Relaxed crystal structures

Ba2La3Zn4 (I4/mmm), relaxed in r2SCAN+rVV10:
{"group": "I4/mmm", "cell": {"a": 3.834, "c": 37.621}, "sites": [["La", "2a", 0, 0, 0], ["La", "4e", 0, 0, 0.0963], ["Ba", "4e", 0, 0, 0.1984], ["Zn", "4e", 0, 0, 0.4509], ["Zn", "4e", 0, 0, 0.3581]]}

La2CoZnB (P4/nmm), relaxed in r2SCAN+rVV10:
{"group": "P4/nmm", "origin": 2, "cell": {"a": 3.613, "c": 15.355}, "sites": [["La", "2c", 0.25, 0.25, 0.1594], ["La", "2c", 0.25, 0.25, 0.4173], ["Zn", "2c", 0.25, 0.25, 0.7042], ["Co", "2a", 0.75, 0.25, 0], ["B", "2c", 0.25, 0.25, 0.9444]]}

NaLa4Co2Zn2B2 (I4/mmm), relaxed in r2SCAN+rVV10:
{"group": "I4/mmm", "cell": {"a": 3.574, "c": 38.16}, "sites": [["Na", "2a", 0, 0, 0], ["La", "4e", 0, 0, 0.3148], ["La", "4e", 0, 0, 0.4202], ["Zn", "4e", 0, 0, 0.1286], ["Co", "4d", 0, 0.5, 0.25], ["B", "4e", 0, 0, 0.2273]]}

NaLa2CoZnB (P4/nmm), relaxed in r2SCAN+rVV10:
{"group": "P4/nmm", "origin": 2, "cell": {"a": 3.572, "c": 21.978}, "sites": [["Na", "2c", 0.25, 0.25, 0.564], ["La", "2c", 0.25, 0.25, 0.1126], ["La", "2c", 0.25, 0.25, 0.2964], ["Zn", "2c", 0.25, 0.25, 0.7885], ["Co", "2a", 0.75, 0.25, 0], ["B", "2c", 0.25, 0.25, 0.9607]]}

NaLiLa4Co2Zn2B2 (P4mm), relaxed in r2SCAN+rVV10:
{"group": "P4mm", "cell": {"a": 3.568, "c": 21.012}, "sites": [["Co", "2c", 0.5, 0, 0], ["B", "1b", 0.5, 0.5, 0.0413], ["La", "1a", 0, 0, 0.1177], ["Zn", "1b", 0.5, 0.5, 0.2214], ["La", "1a", 0, 0, 0.3097], ["Na", "1b", 0.5, 0.5, 0.4582], ["Li", "1a", 0, 0, 0.5647], ["La", "1b", 0.5, 0.5, 0.6891], ["Zn", "1a", 0, 0, 0.7791], ["La", "1b", 0.5, 0.5, 0.8821], ["B", "1a", 0, 0, 0.9587]]}

NaLiLa6Co4Zn2B4 (P4mm), relaxed in r2SCAN+rVV10:
{"group": "P4mm", "cell": {"a": 3.571, "c": 29.272}, "sites": [["Co", "2c", 0.5, 0, 0], ["B", "1b", 0.5, 0.5, 0.0296], ["La", "1a", 0, 0, 0.0843], ["Zn", "1b", 0.5, 0.5, 0.1589], ["La", "1a", 0, 0, 0.2223], ["Na", "1b", 0.5, 0.5, 0.3284], ["Li", "1a", 0, 0, 0.4035], ["La", "1b", 0.5, 0.5, 0.4924], ["Zn", "1a", 0, 0, 0.5568], ["La", "1b", 0.5, 0.5, 0.631], ["B", "1a", 0, 0, 0.6857], ["Co", "2c", 0.5, 0, 0.7153], ["B", "1b", 0.5, 0.5, 0.7459], ["La", "1a", 0, 0, 0.7978], ["La", "1b", 0.5, 0.5, 0.9174], ["B", "1a", 0, 0, 0.9693]]}

NaLiLa6Co4Zn2B4 (P4mm), no spin, relaxed in r2SCAN+rVV10:
{"group": "P4mm", "cell": {"a": 3.567, "c": 29.487}, "sites": [["Co", "2c", 0.5, 0, 0], ["B", "1b", 0.5, 0.5, 0.0294], ["La", "1a", 0, 0, 0.0835], ["Zn", "1b", 0.5, 0.5, 0.1577], ["La", "1a", 0, 0, 0.2208], ["Na", "1b", 0.5, 0.5, 0.3261], ["Li", "1a", 0, 0, 0.4013], ["La", "1b", 0.5, 0.5, 0.4899], ["Zn", "1a", 0, 0, 0.5539], ["La", "1b", 0.5, 0.5, 0.6276], ["B", "1a", 0, 0, 0.6819], ["Co", "2c", 0.5, 0, 0.7112], ["B", "1b", 0.5, 0.5, 0.7413], ["La", "1a", 0, 0, 0.7942], ["La", "1b", 0.5, 0.5, 0.917], ["B", "1a", 0, 0, 0.9698]]}

NaLiLa6Co4Zn2B4 (P4mm), relaxed in r2SCAN+rVV10:
{"group": "P4mm", "cell": {"a": 3.59, "c": 28.532}, "sites": [["Co", "2c", 0.5, 0, 0], ["B", "1b", 0.5, 0.5, 0.0315], ["La", "1a", 0, 0, 0.0837], ["Na", "1b", 0.5, 0.5, 0.195], ["Li", "1a", 0, 0, 0.275], ["La", "1b", 0.5, 0.5, 0.3705], ["B", "1a", 0, 0, 0.4235], ["Co", "2c", 0.5, 0, 0.4548], ["B", "1b", 0.5, 0.5, 0.4849], ["La", "1a", 0, 0, 0.5408], ["Zn", "1b", 0.5, 0.5, 0.6152], ["La", "1a", 0, 0, 0.6815], ["La", "1b", 0.5, 0.5, 0.7732], ["Zn", "1a", 0, 0, 0.8396], ["La", "1b", 0.5, 0.5, 0.914], ["B", "1a", 0, 0, 0.9697]]}

NaLiLa6Co4Zn2B4 (P4mm), relaxed in r2SCAN+rVV10:
{"group": "P4mm", "cell": {"a": 3.582, "c": 28.942}, "sites": [["Co", "2c", 0.5, 0, 0], ["B", "1b", 0.5, 0.5, 0.0297], ["La", "1a", 0, 0, 0.0848], ["Zn", "1b", 0.5, 0.5, 0.1599], ["La", "1a", 0, 0, 0.2235], ["Na", "1b", 0.5, 0.5, 0.3302], ["Li", "1a", 0, 0, 0.4083], ["La", "1b", 0.5, 0.5, 0.5026], ["B", "1a", 0, 0, 0.555], ["Co", "2c", 0.5, 0, 0.5859], ["B", "1b", 0.5, 0.5, 0.6157], ["La", "1a", 0, 0, 0.671], ["Zn", "1b", 0.5, 0.5, 0.7447], ["La", "1a", 0, 0, 0.8097], ["La", "1b", 0.5, 0.5, 0.9156], ["B", "1a", 0, 0, 0.9695]]}

NaLiLa7Co4Zn4B4 (I4mm), relaxed in r2SCAN+rVV10:
{"group": "I4mm", "cell": {"a": 3.582, "c": 67.929}, "sites": [["Co", "4b", 0, 0.5, 0], ["B", "2a", 0, 0, 0.5127], ["La", "2a", 0, 0, 0.0363], ["Zn", "2a", 0, 0, 0.5681], ["La", "2a", 0, 0, 0.0952], ["Na", "2a", 0, 0, 0.641], ["Li", "2a", 0, 0, 0.1738], ["La", "2a", 0, 0, 0.7123], ["Zn", "2a", 0, 0, 0.2399], ["La", "2a", 0, 0, 0.7715], ["B", "2a", 0, 0, 0.2951], ["Co", "4b", 0, 0.5, 0.3078], ["B", "2a", 0, 0, 0.8205], ["La", "2a", 0, 0, 0.3442], ["Zn", "2a", 0, 0, 0.8753], ["La", "2a", 0, 0, 0.4039], ["Zn", "2a", 0, 0, 0.9325], ["La", "2a", 0, 0, 0.4635], ["B", "2a", 0, 0, 0.9873]]}
